Relaxed crystal structures

GdCo2Ni2B (Cmm2), relaxed in r2SCAN:
{"group": "Cmm2", "cell": {"a": 4.973, "b": 8.676, "c": 6.843}, "sites": [["Gd", "2a", 0, 0, 0], ["Gd", "2a", 0, 0, 0.4998], ["Co", "2b", 0, 0.5, 0.2116], ["Co", "2b", 0, 0.5, 0.7958], ["Co", "4c", 0.25, 0.25, 0.2179], ["Ni", "4c", 0.25, 0.25, 0.7953], ["Ni", "4e", 0, 0.3345, 0.505], ["B", "4e", 0, 0.3339, 0.003]]}
